Relaxed surfaces of Hg2ZnCdS4 (I-42m)

Miller indices refer to the conventional cell with roughly a = 5.8 Å, c = 11.5 Å. A slab's termination, or an adsorbate's site, needn't be the most stable one. Unless it was free, the lattice is the bulk crystal's, which may come from another functional.

A (001) slab (3 Cd, 6 Hg, 12 S and 3 Zn atoms), relaxed in r2SCAN:
24
Lattice="5.783 0 0 0 5.783 0 0 0 31.6484" pbc="T T F"
Hg 0 2.892 8.37
S 4.246 1.167 8.639
S 1.537 4.616 8.639
Zn 0 0 10.036
Cd 2.892 2.892 10.044
S 1.336 1.379 11.406
S 4.447 4.404 11.406
Hg 2.892 0 12.896
Hg 0 2.892 12.989
S 4.236 1.52 14.481
S 1.547 4.263 14.481
Cd 0 0 15.824
Zn 2.892 2.892 15.824
S 1.547 1.52 17.167
S 4.236 4.263 17.167
Hg 0 2.892 18.659
Hg 2.892 0 18.752
S 4.447 1.379 20.243
S 1.336 4.404 20.243
Zn 0 0 21.613
Cd 2.892 2.892 21.605
S 1.537 1.167 23.01
S 4.246 4.616 23.01
Hg 0 2.892 23.279

A (001) slab (3 Cd, 6 Hg, 12 S and 3 Zn atoms), relaxed in r2SCAN with the first 12 atoms held:
24
Lattice="5.783 0 0 0 5.783 0 0 0 30.3074" pbc="T T F"
S 4.425 1.358 11.605
S 1.358 4.425 11.605
Zn 0 0 12.946
Cd 2.892 2.892 12.946
S 1.358 1.358 14.287
S 4.425 4.425 14.287
Hg 2.892 0 15.824
Hg 0 2.892 15.824
S 4.25 1.533 17.361
S 1.533 4.25 17.361
Cd 0 0 18.702
Zn 2.892 2.892 18.702
Cd 0 0 5.531
Zn 2.892 2.892 8.323
S 1.385 1.385 8.456
S 4.398 4.398 8.456
Hg 2.892 0 10.056
Hg 0 2.892 10.056
S 1.559 1.559 20.029
S 4.224 4.224 20.029
Hg 2.892 0 21.589
Hg 0 2.892 21.589
S 5.046 0.737 22.971
S 0.737 5.046 22.971

A (110) slab (3 Cd, 6 Hg, 12 S and 3 Zn atoms), relaxed in r2SCAN with the first 8 atoms held:
24
Lattice="7.0608 0 0 -2.3243 6.6673 0 0 0 24.7271" pbc="T T F"
Cd 0 0 11.279
S 0.163 2.545 11.279
Zn 2.368 3.334 11.279
S 2.387 5.676 11.279
S 3.461 2.557 13.2
Hg 3.53 0 13.324
Hg -1.162 3.334 13.324
S -1.231 5.891 13.448
S -0.008 2.347 7.009
S 2.518 5.902 7.009
Cd 2.086 3.534 7.631
Zn 6.793 0.19 7.672
Hg -1.098 3.263 9.098
S -1.179 5.854 9.145
Hg 1.294 6.63 9.098
S 3.517 2.518 9.411
S 0.051 2.328 15.356
Cd 2.403 3.309 15.433
S 2.555 5.853 15.356
Zn -2.292 6.645 15.434
Hg 3.236 0.234 16.926
Hg 5.581 3.534 16.926
S -1.308 5.945 17.408
S 3.427 2.582 17.636

A (102) slab (5 Cd, 10 Hg, 20 S and 5 Zn atoms), relaxed in r2SCAN:
40
Lattice="5.783 0 0 0 16.3189 0 0 0 22.8021" pbc="T T F"
S 1.503 4.084 7.04
S 1.48 8.385 7.224
S 1.598 12.075 7.157
S 1.278 0.021 7.315
Hg 2.52 6.223 7.719
Cd 2.645 2.021 7.793
Hg 2.534 14.277 7.754
Zn 2.64 10.203 7.882
Hg 0.152 4.123 9.179
Hg 0.127 12.275 9.202
Cd 0.093 8.163 9.349
S 4.364 10.214 9.335
Zn 0.094 16.306 9.312
S 4.563 1.935 9.36
S 4.502 14.401 9.36
S 4.358 6.124 9.481
Hg 2.908 2.026 11.337
S 1.406 16.284 11.286
S 1.602 4.222 11.374
Zn 3.016 6.11 11.401
S 1.602 7.998 11.428
Cd 2.986 14.269 11.401
Hg 2.908 10.194 11.465
S 1.406 12.255 11.516
S 4.358 6.096 13.321
S 4.563 10.285 13.442
S 4.502 14.138 13.442
S 4.364 2.006 13.467
Cd 0.093 4.057 13.453
Zn 0.094 12.233 13.49
Hg 0.152 8.097 13.623
Hg 0.127 16.264 13.6
Zn 2.64 2.018 14.921
Cd 2.645 10.199 15.009
Hg 2.534 14.262 15.048
Hg 2.52 5.998 15.083
S 1.278 12.2 15.487
S 1.598 0.145 15.645
S 1.48 3.835 15.578
S 1.503 8.137 15.762
